Relaxed structures from a DFT study of these cases:
- Ir (Fm-3m)
- pseudomorphic Ir on Rh(111)

They can include metastable forms and reference structures, such as a clean host or a free molecule. Learned potentials proposed many of the starting structures, and made any amorphous part.

Whole layers (IrRh8, net moment 0.4 μB), relaxed in r2SCAN+rVV10 with the first 2 atoms held:
9
Lattice="2.6787 0 0 1.3393 2.3198 0 0 0 37.3" pbc="T T F"
Rh 1.339 0.773 2
Rh 2.679 1.547 4.187
Rh 0 0 6.354
Rh 1.339 0.773 8.552
Rh 2.679 1.546 10.742
Rh 0 0 12.928
Rh 1.34 0.773 15.123
Rh 2.679 1.546 17.31
Ir 0.001 0 19.469

Whole layers (IrRh8, net moment 0.3 μB), relaxed in r2SCAN+rVV10 with the first 2 atoms held:
9
Lattice="2.6787 0 0 1.3393 2.3198 0 0 0 37.3" pbc="T T F"
Rh 1.339 0.773 2
Rh 2.679 1.547 4.187
Rh 0 0 6.352
Rh 1.339 0.773 8.551
Rh 2.679 1.547 10.741
Rh 0 0 12.923
Rh 1.339 0.773 15.11
Rh 2.679 1.547 17.311
Ir 1.339 0.773 19.484

Whole layers (IrRh8), relaxed in PBEsol with the first 2 atoms held:
9
Lattice="2.673 0 0 1.3365 2.3149 0 0 0 37.2213" pbc="T T F"
Rh 1.337 0.772 1.996
Rh 2.673 1.543 4.178
Rh 0 0 6.34
Rh 1.336 0.772 8.531
Rh 2.673 1.543 10.715
Rh 2.673 0 12.898
Rh 1.336 0.772 15.085
Rh 2.673 1.544 17.267
Ir 2.673 0 19.423

Whole layers (IrRh8), relaxed in rev-vdW-DF2 with the first 2 atoms held:
9
Lattice="2.6953 0 0 1.3476 2.3342 0 0 0 37.5313" pbc="T T F"
Rh 1.348 0.778 2.012
Rh 2.695 1.556 4.213
Rh 0 0 6.393
Rh 1.348 0.778 8.602
Rh 2.695 1.556 10.805
Rh 0 0 13.005
Rh 1.347 0.778 15.212
Rh 2.695 1.556 17.41
Ir 2.695 0 19.585

Whole layers (IrRh8), relaxed in RPBE with the first 2 atoms held:
9
Lattice="2.725 0 0 1.3625 2.36 0 0 0 37.946" pbc="T T F"
Rh 1.363 0.787 2.035
Rh 2.725 1.573 4.26
Rh 0 0 6.461
Rh 1.363 0.787 8.696
Rh 2.725 1.573 10.923
Rh 0 0 13.147
Rh 1.363 0.787 15.379
Rh 2.726 1.573 17.602
Ir 0.001 0 19.789

Whole layers (Ir2Rh8, net moment 0.3 μB), relaxed in r2SCAN+rVV10 with the first 2 atoms held:
10
Lattice="2.6787 0 0 1.3393 2.3198 0 0 0 37.3" pbc="T T F"
Rh 1.339 0.773 2
Rh 2.679 1.547 4.187
Rh 0 0 6.354
Rh 1.339 0.773 8.552
Rh 2.679 1.547 10.738
Rh 0 0 12.925
Rh 1.34 0.773 15.112
Rh 2.679 1.547 17.317
Ir 0 0 19.508
Ir 1.34 0.773 21.686

Whole layers (Ir2Rh8, net moment 0.3 μB), relaxed in r2SCAN+rVV10 with the first 2 atoms held:
10
Lattice="2.6787 0 0 1.3393 2.3198 0 0 0 37.3" pbc="T T F"
Rh 1.339 0.773 2
Rh 2.679 1.547 4.187
Rh 0 0 6.354
Rh 1.339 0.773 8.551
Rh 2.679 1.546 10.738
Rh 0 0 12.926
Rh 1.34 0.773 15.109
Rh 2.679 1.547 17.309
Ir 0.001 0 19.514
Ir 2.679 1.547 21.706

Whole layers (Ir2Rh8), relaxed in PBEsol with the first 2 atoms held:
10
Lattice="2.673 0 0 1.3365 2.3149 0 0 0 37.2213" pbc="T T F"
Rh 1.337 0.772 1.996
Rh 2.673 1.543 4.178
Rh 0 0 6.34
Rh 1.337 0.772 8.532
Rh 2.673 1.543 10.713
Rh 0 0 12.897
Rh 1.337 0.772 15.078
Rh 2.673 1.543 17.277
Ir 0 0 19.466
Ir 1.337 0.772 21.642

Whole layers (Ir2Rh8), relaxed in rev-vdW-DF2 with the first 2 atoms held:
10
Lattice="2.6953 0 0 1.3476 2.3342 0 0 0 37.5313" pbc="T T F"
Rh 1.348 0.778 2.012
Rh 2.695 1.556 4.213
Rh 0 0 6.392
Rh 1.347 0.778 8.603
Rh 2.695 1.556 10.802
Rh 0 0 13.004
Rh 1.347 0.778 15.204
Rh 2.695 1.556 17.421
Ir 0 0 19.624
Ir 1.348 0.778 21.819

Whole layers (Ir2Rh8), relaxed in RPBE with the first 2 atoms held:
10
Lattice="2.725 0 0 1.3625 2.36 0 0 0 37.946" pbc="T T F"
Rh 1.363 0.787 2.035
Rh 2.725 1.573 4.26
Rh 2.725 0 6.461
Rh 1.362 0.787 8.698
Rh 2.724 1.573 10.922
Rh 2.724 0 13.149
Rh 1.362 0.786 15.373
Rh 2.724 1.573 17.618
Ir 2.724 0 19.837
Ir 1.362 0.786 22.04

Whole layers (Ir3Rh8, net moment 0.3 μB), relaxed in r2SCAN+rVV10 with the first 2 atoms held:
11
Lattice="2.6787 0 0 1.3393 2.3198 0 0 0 37.3" pbc="T T F"
Rh 1.339 0.773 2
Rh 2.679 1.547 4.187
Rh 0.001 0 6.354
Rh 1.341 0.774 8.552
Rh 2.681 1.548 10.74
Rh 0.003 0.002 12.925
Rh 1.343 0.775 15.114
Rh 2.683 1.549 17.312
Ir 0.005 0.003 19.523
Ir 1.344 0.776 21.73
Ir 2.684 1.55 23.915

Whole layers (Ir3Rh8, net moment 0.4 μB), relaxed in r2SCAN+rVV10 with the first 2 atoms held:
11
Lattice="2.6787 0 0 1.3393 2.3198 0 0 0 37.3" pbc="T T F"
Rh 1.339 0.773 2
Rh 2.679 1.547 4.187
Rh 0.001 0.001 6.353
Rh 1.341 0.774 8.55
Rh 2.68 1.548 10.738
Rh 0.002 0.003 12.923
Rh 1.342 0.777 15.111
Rh 2.682 1.552 17.306
Ir 0.005 0.007 19.511
Ir 1.344 0.781 21.729
Ir 0.005 0.008 23.934

Whole layers (Ir3Rh8), relaxed in PBEsol with the first 2 atoms held:
11
Lattice="2.673 0 0 1.3365 2.3149 0 0 0 37.2213" pbc="T T F"
Rh 1.337 0.772 1.996
Rh 2.673 1.543 4.178
Rh 0.001 0 6.339
Rh 1.338 0.772 8.532
Rh 2.675 1.544 10.714
Rh 0.002 0.001 12.895
Rh 1.339 0.773 15.078
Rh 2.677 1.546 17.271
Ir 0.004 0.003 19.478
Ir 1.341 0.775 21.684
Ir 2.678 1.547 23.868

Whole layers (Ir3Rh8), relaxed in rev-vdW-DF2 with the first 2 atoms held:
11
Lattice="2.6953 0 0 1.3476 2.3342 0 0 0 37.5313" pbc="T T F"
Rh 1.348 0.778 2.012
Rh 2.695 1.556 4.213
Rh 4.041 2.333 6.391
Rh 1.344 0.776 8.602
Rh 2.691 1.554 10.803
Rh 4.037 2.331 13.002
Rh 1.341 0.774 15.203
Rh 2.688 1.552 17.414
Ir 4.037 2.331 19.638
Ir 1.342 0.775 21.86
Ir 2.69 1.553 24.061

Whole layers (Ir3Rh8), relaxed in RPBE with the first 2 atoms held:
11
Lattice="2.725 0 0 1.3625 2.36 0 0 0 37.946" pbc="T T F"
Rh 1.363 0.787 2.035
Rh 2.725 1.573 4.26
Rh 4.087 2.36 6.46
Rh 1.361 0.786 8.697
Rh 2.723 1.572 10.922
Rh 4.085 2.358 13.145
Rh 1.359 0.784 15.37
Rh 2.72 1.571 17.608
Ir 4.082 2.357 19.851
Ir 1.357 0.783 22.08
Ir 2.719 1.57 24.29

Whole layers (IrRh8, net moment 0.6 μB), relaxed in r2SCAN+rVV10 with the first 2 atoms held:
9
Lattice="2.6787 0 0 1.3393 2.3198 0 0 0 37.3" pbc="T T F"
Rh 1.339 0.773 2
Rh 2.679 1.547 4.187
Rh 0 0 6.353
Rh 1.339 0.772 8.551
Rh 2.678 1.545 10.738
Rh 1.338 2.318 12.927
Rh 1.338 0.771 15.134
Ir 2.678 1.545 17.315
Rh 1.338 2.318 19.482

Whole layers (IrRh8, net moment 0.1 μB), relaxed in r2SCAN+rVV10 with the first 2 atoms held:
9
Lattice="2.6787 0 0 1.3393 2.3198 0 0 0 37.3" pbc="T T F"
Rh 1.339 0.773 2
Rh 2.679 1.547 4.187
Rh 0 0 6.351
Rh 1.339 0.773 8.55
Rh 2.678 1.547 10.736
Rh 2.678 0 12.92
Rh 1.339 0.774 15.121
Ir 2.678 1.547 17.314
Rh 1.339 0.774 19.493

Whole layers (IrRh8), relaxed in PBEsol with the first 2 atoms held:
9
Lattice="2.673 0 0 1.3365 2.3149 0 0 0 37.2213" pbc="T T F"
Rh 1.337 0.772 1.996
Rh 2.673 1.543 4.178
Rh 0 0 6.34
Rh 1.337 0.772 8.532
Rh 2.674 1.544 10.715
Rh 0.001 0.002 12.899
Rh 1.338 0.774 15.1
Ir 2.675 1.546 17.279
Rh 0.002 0.003 19.439

Whole layers (IrRh8), relaxed in rev-vdW-DF2 with the first 2 atoms held:
9
Lattice="2.6953 0 0 1.3476 2.3342 0 0 0 37.5313" pbc="T T F"
Rh 1.348 0.778 2.012
Rh 2.695 1.556 4.213
Rh 0 0 6.393
Rh 1.348 0.778 8.603
Rh 2.696 1.557 10.804
Rh 0 0.001 13.006
Rh 1.348 0.779 15.225
Ir 2.696 1.557 17.421
Rh 0 0 19.599

Whole layers (IrRh8), relaxed in RPBE with the first 2 atoms held:
9
Lattice="2.725 0 0 1.3625 2.36 0 0 0 37.946" pbc="T T F"
Rh 1.363 0.787 2.035
Rh 2.725 1.573 4.26
Rh 0.001 0.001 6.462
Rh 1.364 0.789 8.698
Rh 2.727 1.577 10.923
Rh 0.002 0.004 13.15
Rh 1.365 0.792 15.397
Ir 2.728 1.579 17.606
Rh 0.003 0.006 19.801
